Relaxed structures: In0.4375Ga0.5625As/In0.4375Al0.5625As0.375P0.625 on In0.4375Al0.5625As0.375P0.625(001)

Each layer is strained to the substrate's lattice, and an alloy is one quasirandom cell.

Bulk In0.4375Ga0.5625As, strained in its (001) plane (16 As, 9 Ga and 7 In atoms), relaxed in r2SCAN+rVV10:
32
Lattice="8.0935 0 0 0 8.0935 0 0 0 11.9125" pbc="T T T"
Ga 4.085 4.078 0.809
In 8.056 4.086 0.793
Ga 4.087 8.054 0.816
In 8.059 8.052 0.792
As 2.123 4.151 2.236
As 5.968 4.046 2.35
As 2.113 7.988 2.259
As 5.985 -0.001 2.372
In 2.069 2.036 3.749
Ga 2.076 6.055 3.74
Ga 6.015 2.038 3.761
Ga 6.023 6.055 3.751
As 0.002 5.988 5.076
As 7.987 2.117 5.187
As 4.05 6.069 5.208
As 4.148 2.018 5.318
Ga 4.074 4.079 6.647
Ga 8.051 4.089 6.63
Ga 4.085 8.056 6.655
In 8.057 8.063 6.651
As 2.025 4.048 7.98
As 2.132 0.003 8.075
As 6.051 4.151 8.099
As 5.961 7.993 8.194
In 2.084 6.046 9.647
In 2.094 2.05 9.652
In 6.01 2.048 9.658
Ga 6.01 6.051 9.651
As 7.99 6.068 11.041
As 0.008 2.024 11.163
As 4.153 6.054 11.259
As 4.052 2.03 11.381

Bulk In0.4375Al0.5625As0.375P0.625, strained in its (001) plane (9 Al, 6 As, 7 In and 10 P atoms), relaxed in r2SCAN+rVV10:
32
Lattice="8.0935 0 0 0 8.0935 0 0 0 11.4094" pbc="T T T"
Al 0.004 0.017 0.677
In 4.033 0.028 0.733
Al 0.04 4.035 0.711
Al 4.007 4.029 0.777
P 6.085 4.046 1.938
P 6.191 0.001 2.048
P 2.007 4.033 2.129
As 1.893 0.008 2.25
Al 1.992 2.104 3.546
In 6.114 2.059 3.504
In 6.109 6.034 3.504
Al 1.99 5.983 3.551
P 3.955 2.041 4.856
P 3.961 6.047 4.878
P 0.104 2.148 4.967
P 0.09 5.942 4.987
In 0.053 0.009 6.347
In 3.986 0.01 6.367
Al 0 4.03 6.393
In 4.038 4.03 6.426
P 6.191 3.946 7.798
As 6.078 0.098 7.904
As 1.893 4.048 7.934
As 2.006 8.09 8.053
Al 6.156 2.103 9.302
In 6.147 5.996 9.306
Al 1.949 2.058 9.363
Al 1.943 6.035 9.369
As 4.056 2.154 10.627
P 0 2.041 10.749
As 3.956 5.952 10.72
P 0.093 6.06 10.837

A superlattice of the two layers (14 Al, 31 As, 14 Ga, 20 In and 17 P atoms), relaxed in r2SCAN:
96
Lattice="8.0935 0 0 0 8.0935 0 0 0 34.9851" pbc="T T T"
Ga 4.033 4.065 0.705
In 0.017 8.073 0.728
Ga 4.023 8.074 0.729
In 0.001 4.064 0.785
As 5.974 0.003 2.247
As 5.94 4.047 2.246
As 2.144 4.129 2.234
As 2.116 8.012 2.253
Ga 6.005 2.035 3.677
Ga 2.082 6.057 3.704
Ga 6.014 6.063 3.66
In 2.074 2.036 3.757
As 8.082 5.994 5.02
As 7.963 2.116 5.143
As 4.063 6.073 5.164
As 4.171 2.017 5.288
Ga 4.084 4.083 6.614
Ga 8.042 4.095 6.588
Ga 4.095 8.054 6.626
In 8.051 8.063 6.621
As 2.025 4.051 7.947
As 2.136 0.004 8.046
As 6.052 4.154 8.08
As 5.96 7.995 8.177
In 2.104 2.053 9.637
In 6.008 2.051 9.647
In 2.091 6.048 9.633
Ga 6.008 6.052 9.637
As 7.99 6.078 11.021
As 0.01 2.012 11.146
As 4.158 6.047 11.264
As 4.057 2.036 11.391
In 8.051 4.087 12.671
In 8.046 8.049 12.709
Ga 4.095 8.051 12.74
Ga 4.093 4.08 12.761
As 2.088 4.162 14.146
As 2.109 7.973 14.165
As 6.011 4.046 14.291
As 5.985 8.089 14.323
In 2.028 2.029 15.63
Ga 6.05 2.04 15.724
Ga 6.052 6.049 15.719
Ga 2.036 6.056 15.671
As 4.022 5.973 17.102
As 0.017 6.065 17.113
As 8.026 2.02 17.192
As 4.101 2.116 17.181
Al 0.013 4.062 18.576
Al 4.02 4.065 18.624
In 4.036 8.068 18.64
Al 8.073 8.071 18.568
P 6.075 4.074 19.833
P 2.005 4.056 19.98
P 6.186 8.071 19.966
As 1.882 8.081 20.132
Al 1.99 2.111 21.41
In 6.107 2.065 21.386
In 6.105 6.029 21.439
Al 1.987 5.978 21.452
P 3.945 2.044 22.747
P 0.106 2.152 22.849
P 3.949 6.044 22.798
P 0.097 5.939 22.901
In 0.057 0.017 24.253
In 3.981 0.017 24.282
Al 0.003 4.023 24.299
In 4.033 4.022 24.344
P 6.198 3.943 25.71
As 6.085 0.099 25.821
As 1.885 4.045 25.853
As 2 8.09 25.978
Al 6.17 2.107 27.225
In 6.162 5.991 27.233
Al 1.945 2.061 27.289
Al 1.939 6.03 27.299
As 4.061 2.171 28.531
As 3.961 5.937 28.636
P 0.008 2.046 28.697
P 0.101 6.055 28.796
Al 0.016 0.023 30.048
In 4.043 0.035 30.02
Al 0.053 4.029 30.101
Al 4.014 4.021 30.122
P 6.073 4.032 31.311
P 6.165 0.015 31.375
P 2.045 4.023 31.525
As 1.951 0.021 31.587
In 6.057 6.055 32.834
In 6.057 2.039 32.886
Al 2.045 2.077 32.95
Al 2.046 6.015 32.907
P 0.083 6.042 34.214
P 0.091 2.049 34.267
P 3.979 6.069 34.34
P 3.965 2.025 34.388
